Relaxed structures from a DFT study of RhCl2 adsorbed on Rh(211) precovered with 3.7 Cl per nm²

They can include metastable forms and reference structures, such as a clean host or a free molecule. Learned potentials proposed many of the starting structures, and made any amorphous part.

A slab (Cl6Rh73), relaxed in rev-vdW-DF2 with the first 36 atoms held:
79
Lattice="10.4379 0 0 -2.0876 10.227 0 0 0 25" pbc="T T F"
Rh 9.394 0.852 6
Rh 7.307 2.557 6
Rh 5.219 4.261 6
Rh 3.131 5.966 6
Rh 1.044 7.67 6
Rh -1.044 9.375 6
Rh 3.479 0 6.778
Rh 1.392 1.704 6.778
Rh -0.696 3.409 6.778
Rh 7.654 5.114 6.778
Rh 5.567 6.818 6.778
Rh 3.479 8.523 6.778
Rh 5.915 0.852 7.556
Rh 3.827 2.557 7.556
Rh 1.74 4.261 7.556
Rh -0.348 5.966 7.556
Rh 8.002 7.67 7.556
Rh 5.915 9.375 7.556
Rh 0 0 8.334
Rh 8.35 1.704 8.334
Rh 6.263 3.409 8.334
Rh 4.175 5.114 8.334
Rh 2.088 6.818 8.334
Rh 0 8.523 8.334
Rh 2.436 0.852 9.112
Rh 0.348 2.557 9.112
Rh 8.698 4.261 9.112
Rh 6.611 5.966 9.112
Rh 4.523 7.67 9.112
Rh 2.436 9.375 9.112
Rh 6.959 0 9.89
Rh 4.871 1.704 9.89
Rh 2.783 3.409 9.89
Rh 0.696 5.114 9.89
Rh -1.392 6.818 9.89
Rh 6.959 8.523 9.89
Rh 9.385 0.847 10.639
Rh 7.302 2.543 10.638
Rh 5.205 4.253 10.64
Rh 3.129 5.948 10.646
Rh -1.05 9.364 10.638
Rh 1.041 7.657 10.658
Rh 1.371 1.689 11.406
Rh 7.639 5.093 11.405
Rh 5.566 6.799 11.435
Rh 3.479 8.491 11.429
Rh 1.364 10.223 11.432
Rh 9.727 3.391 11.459
Rh 5.921 0.85 12.184
Rh 3.834 2.556 12.198
Rh 1.734 4.263 12.196
Rh -0.355 5.968 12.218
Rh 8 7.677 12.188
Rh 5.907 9.37 12.218
Rh 8.35 1.703 13.006
Rh 6.238 3.399 12.974
Rh 4.19 5.105 13.033
Rh 2.082 6.843 12.997
Rh -0.002 8.506 13.008
Rh 8.344 10.222 12.981
Rh 2.442 0.825 13.717
Rh 0.306 2.545 13.724
Rh 8.691 4.228 13.715
Rh 6.593 5.934 13.712
Rh 2.408 9.375 13.7
Rh 4.524 7.692 13.783
Rh 6.979 0.028 14.457
Rh 4.866 1.709 14.452
Rh 2.835 3.437 14.456
Rh 0.68 5.142 14.481
Rh -1.333 6.863 14.486
Rh 6.962 8.608 14.48
Rh 3.033 5.932 15.235
Cl 1.5 1.795 15.737
Cl 7.646 5.004 15.712
Cl 4.72 7.336 16.155
Cl 8.567 8.451 16.174
Cl 6.122 1.149 16.342
Cl 1.254 5.531 16.732

A slab (Cl6Rh73), relaxed in rev-vdW-DF2 with the first 36 atoms held:
79
Lattice="10.4379 0 0 -2.0876 10.227 0 0 0 25" pbc="T T F"
Rh 9.394 0.852 6
Rh 7.307 2.557 6
Rh 5.219 4.261 6
Rh 3.131 5.966 6
Rh 1.044 7.67 6
Rh -1.044 9.375 6
Rh 3.479 0 6.778
Rh 1.392 1.704 6.778
Rh -0.696 3.409 6.778
Rh 7.654 5.114 6.778
Rh 5.567 6.818 6.778
Rh 3.479 8.523 6.778
Rh 5.915 0.852 7.556
Rh 3.827 2.557 7.556
Rh 1.74 4.261 7.556
Rh -0.348 5.966 7.556
Rh 8.002 7.67 7.556
Rh 5.915 9.375 7.556
Rh 0 0 8.334
Rh 8.35 1.704 8.334
Rh 6.263 3.409 8.334
Rh 4.175 5.114 8.334
Rh 2.088 6.818 8.334
Rh 0 8.523 8.334
Rh 2.436 0.852 9.112
Rh 0.348 2.557 9.112
Rh 8.698 4.261 9.112
Rh 6.611 5.966 9.112
Rh 4.523 7.67 9.112
Rh 2.436 9.375 9.112
Rh 6.959 0 9.89
Rh 4.871 1.704 9.89
Rh 2.783 3.409 9.89
Rh 0.696 5.114 9.89
Rh -1.392 6.818 9.89
Rh 6.959 8.523 9.89
Rh 7.299 2.548 10.638
Rh 3.123 5.953 10.637
Rh 1.042 7.668 10.636
Rh -1.055 9.364 10.637
Rh 9.376 0.843 10.658
Rh 5.213 4.241 10.658
Rh 1.378 1.688 11.405
Rh 5.554 6.802 11.405
Rh 3.478 8.491 11.428
Rh 1.361 10.219 11.428
Rh 9.73 3.388 11.451
Rh 7.636 5.098 11.451
Rh 5.913 0.85 12.176
Rh 3.825 2.551 12.221
Rh 1.737 4.266 12.186
Rh -0.349 5.964 12.207
Rh 8.007 7.668 12.186
Rh 5.909 9.371 12.221
Rh 8.375 1.698 13.008
Rh 6.251 3.432 13.008
Rh 4.157 5.081 12.987
Rh 2.089 6.824 12.996
Rh 0.006 8.525 12.996
Rh 8.323 10.203 12.987
Rh 2.441 0.811 13.713
Rh 0.33 2.526 13.724
Rh 6.584 5.941 13.724
Rh 4.482 7.668 13.713
Rh 2.415 9.35 13.676
Rh 8.719 4.287 13.782
Rh 4.867 1.701 14.464
Rh 2.851 3.438 14.494
Rh 0.711 5.196 14.473
Rh -1.314 6.849 14.473
Rh 6.974 8.595 14.494
Rh 4.868 10.222 14.464
Rh 7.289 2.536 15.207
Cl 1.417 1.636 15.715
Cl 5.495 6.829 15.715
Cl 8.657 4.201 16.191
Cl 2.297 5.024 16.182
Cl 8.637 8.368 16.183
Cl 5.998 0.954 16.488

A slab (Cl6Rh73), relaxed in rev-vdW-DF2 with the first 36 atoms held:
79
Lattice="10.4379 0 0 -2.0876 10.227 0 0 0 25" pbc="T T F"
Rh 9.394 0.852 6
Rh 7.307 2.557 6
Rh 5.219 4.261 6
Rh 3.131 5.966 6
Rh 1.044 7.67 6
Rh -1.044 9.375 6
Rh 3.479 0 6.778
Rh 1.392 1.704 6.778
Rh -0.696 3.409 6.778
Rh 7.654 5.114 6.778
Rh 5.567 6.818 6.778
Rh 3.479 8.523 6.778
Rh 5.915 0.852 7.556
Rh 3.827 2.557 7.556
Rh 1.74 4.261 7.556
Rh -0.348 5.966 7.556
Rh 8.002 7.67 7.556
Rh 5.915 9.375 7.556
Rh 0 0 8.334
Rh 8.35 1.704 8.334
Rh 6.263 3.409 8.334
Rh 4.175 5.114 8.334
Rh 2.088 6.818 8.334
Rh 0 8.523 8.334
Rh 2.436 0.852 9.112
Rh 0.348 2.557 9.112
Rh 8.698 4.261 9.112
Rh 6.611 5.966 9.112
Rh 4.523 7.67 9.112
Rh 2.436 9.375 9.112
Rh 6.959 0 9.89
Rh 4.871 1.704 9.89
Rh 2.783 3.409 9.89
Rh 0.696 5.114 9.89
Rh -1.392 6.818 9.89
Rh 6.959 8.523 9.89
Rh 9.389 0.843 10.639
Rh 7.306 2.546 10.642
Rh 3.118 5.95 10.641
Rh 1.034 7.666 10.631
Rh -1.05 9.36 10.641
Rh 5.207 4.248 10.652
Rh 1.388 1.684 11.406
Rh 7.652 5.075 11.427
Rh 5.558 6.802 11.397
Rh 3.462 8.51 11.394
Rh 9.74 3.38 11.45
Rh 1.377 10.208 11.466
Rh 5.91 0.839 12.197
Rh 3.834 2.552 12.229
Rh 1.751 4.251 12.213
Rh -0.355 5.983 12.185
Rh 8.008 7.668 12.196
Rh 5.909 9.369 12.205
Rh 8.345 1.703 13.004
Rh 6.256 3.416 13.005
Rh 4.194 5.11 13.025
Rh 2.086 6.821 12.97
Rh -0.006 8.506 12.993
Rh 8.342 10.216 12.984
Rh 2.448 0.811 13.723
Rh 0.332 2.523 13.705
Rh 8.692 4.252 13.739
Rh 6.591 5.946 13.693
Rh 4.54 7.662 13.696
Rh 2.411 9.328 13.789
Rh 0.7 5.137 14.449
Rh 4.91 1.71 14.461
Rh -1.391 6.822 14.494
Rh 6.917 8.528 14.452
Rh 4.912 10.221 14.453
Rh 2.878 3.47 14.571
Rh 3.037 6.059 15.212
Cl 1.401 1.666 15.705
Cl 2.431 8.214 15.927
Cl 9.352 4.779 16.031
Cl 8.373 8.322 16.242
Cl 6.247 1.201 16.32
Cl 3.68 4.325 16.652

A slab (Cl6Rh73), relaxed in rev-vdW-DF2 with the first 36 atoms held:
79
Lattice="10.4379 0 0 -2.0876 10.227 0 0 0 25" pbc="T T F"
Rh 9.394 0.852 6
Rh 7.307 2.557 6
Rh 5.219 4.261 6
Rh 3.131 5.966 6
Rh 1.044 7.67 6
Rh -1.044 9.375 6
Rh 3.479 0 6.778
Rh 1.392 1.704 6.778
Rh -0.696 3.409 6.778
Rh 7.654 5.114 6.778
Rh 5.567 6.818 6.778
Rh 3.479 8.523 6.778
Rh 5.915 0.852 7.556
Rh 3.827 2.557 7.556
Rh 1.74 4.261 7.556
Rh -0.348 5.966 7.556
Rh 8.002 7.67 7.556
Rh 5.915 9.375 7.556
Rh 0 0 8.334
Rh 8.35 1.704 8.334
Rh 6.263 3.409 8.334
Rh 4.175 5.114 8.334
Rh 2.088 6.818 8.334
Rh 0 8.523 8.334
Rh 2.436 0.852 9.112
Rh 0.348 2.557 9.112
Rh 8.698 4.261 9.112
Rh 6.611 5.966 9.112
Rh 4.523 7.67 9.112
Rh 2.436 9.375 9.112
Rh 6.959 0 9.89
Rh 4.871 1.704 9.89
Rh 2.783 3.409 9.89
Rh 0.696 5.114 9.89
Rh -1.392 6.818 9.89
Rh 6.959 8.523 9.89
Rh 9.392 0.846 10.644
Rh 7.303 2.551 10.634
Rh 5.209 4.255 10.646
Rh 3.127 5.952 10.641
Rh 1.031 7.655 10.636
Rh -1.055 9.363 10.641
Rh 1.385 1.677 11.446
Rh 9.719 3.4 11.437
Rh 7.637 5.097 11.411
Rh 3.474 8.499 11.398
Rh 1.37 10.213 11.396
Rh 5.555 6.795 11.475
Rh 5.909 0.845 12.179
Rh 3.816 2.548 12.225
Rh 1.738 4.262 12.192
Rh -0.363 5.96 12.233
Rh 7.996 7.667 12.198
Rh 5.909 9.368 12.222
Rh 8.365 1.698 13.007
Rh 6.25 3.396 12.979
Rh 4.157 5.1 13.001
Rh 2.108 6.817 12.965
Rh -0.008 8.531 12.981
Rh 8.344 10.215 13.005
Rh 0.329 2.539 13.697
Rh 8.703 4.229 13.736
Rh 6.579 5.929 13.742
Rh 2.444 9.373 13.656
Rh 2.42 0.83 13.781
Rh 4.513 7.657 13.79
Rh 6.997 0.024 14.455
Rh 4.881 1.745 14.456
Rh 2.782 3.387 14.465
Rh 0.717 5.154 14.493
Rh -1.308 6.89 14.537
Rh 6.93 8.553 14.466
Rh 1.112 7.674 15.182
Cl 7.452 4.805 15.678
Cl 3.416 7.495 15.918
Cl 0.613 9.969 15.903
Cl 6.227 1.223 16.312
Cl 1.716 4.165 16.393
Cl 8.174 8.12 16.361

A slab (Cl6Rh73), relaxed in rev-vdW-DF2 with the first 36 atoms held:
79
Lattice="10.4379 0 0 -2.0876 10.227 0 0 0 25" pbc="T T F"
Rh 9.394 0.852 6
Rh 7.307 2.557 6
Rh 5.219 4.261 6
Rh 3.131 5.966 6
Rh 1.044 7.67 6
Rh -1.044 9.375 6
Rh 3.479 0 6.778
Rh 1.392 1.704 6.778
Rh -0.696 3.409 6.778
Rh 7.654 5.114 6.778
Rh 5.567 6.818 6.778
Rh 3.479 8.523 6.778
Rh 5.915 0.852 7.556
Rh 3.827 2.557 7.556
Rh 1.74 4.261 7.556
Rh -0.348 5.966 7.556
Rh 8.002 7.67 7.556
Rh 5.915 9.375 7.556
Rh 0 0 8.334
Rh 8.35 1.704 8.334
Rh 6.263 3.409 8.334
Rh 4.175 5.114 8.334
Rh 2.088 6.818 8.334
Rh 0 8.523 8.334
Rh 2.436 0.852 9.112
Rh 0.348 2.557 9.112
Rh 8.698 4.261 9.112
Rh 6.611 5.966 9.112
Rh 4.523 7.67 9.112
Rh 2.436 9.375 9.112
Rh 6.959 0 9.89
Rh 4.871 1.704 9.89
Rh 2.783 3.409 9.89
Rh 0.696 5.114 9.89
Rh -1.392 6.818 9.89
Rh 6.959 8.523 9.89
Rh 7.305 2.547 10.645
Rh 5.21 4.255 10.637
Rh 3.118 5.957 10.647
Rh 1.034 7.669 10.629
Rh -1.06 9.357 10.64
Rh 9.37 0.846 10.671
Rh 1.371 1.686 11.411
Rh 9.741 3.384 11.424
Rh 7.635 5.099 11.408
Rh 5.546 6.814 11.432
Rh 3.466 8.503 11.398
Rh 1.36 10.218 11.437
Rh 5.92 0.848 12.213
Rh 3.834 2.548 12.181
Rh 1.748 4.255 12.212
Rh -0.368 5.954 12.19
Rh 8.004 7.655 12.228
Rh 5.903 9.36 12.205
Rh 6.237 3.437 12.972
Rh 4.162 5.103 13.001
Rh 2.095 6.817 12.955
Rh -0.005 8.544 13.009
Rh 8.354 10.19 12.986
Rh 8.371 1.702 13.065
Rh 2.423 0.811 13.741
Rh 0.362 2.564 13.704
Rh 8.68 4.287 13.724
Rh 6.59 5.968 13.698
Rh 2.417 9.377 13.705
Rh 4.484 7.623 13.797
Rh 4.905 1.668 14.459
Rh 2.827 3.489 14.488
Rh 0.713 5.102 14.454
Rh -1.385 6.856 14.485
Rh 6.961 8.489 14.463
Rh 4.822 10.178 14.474
Rh 1.16 7.643 15.179
Cl 8.182 2.628 15.341
Cl 1.354 1.68 15.731
Cl 3.397 7.321 15.93
Cl 4.501 3.226 16.159
Cl 6.118 9.517 16.371
Cl -0.26 6.1 16.473
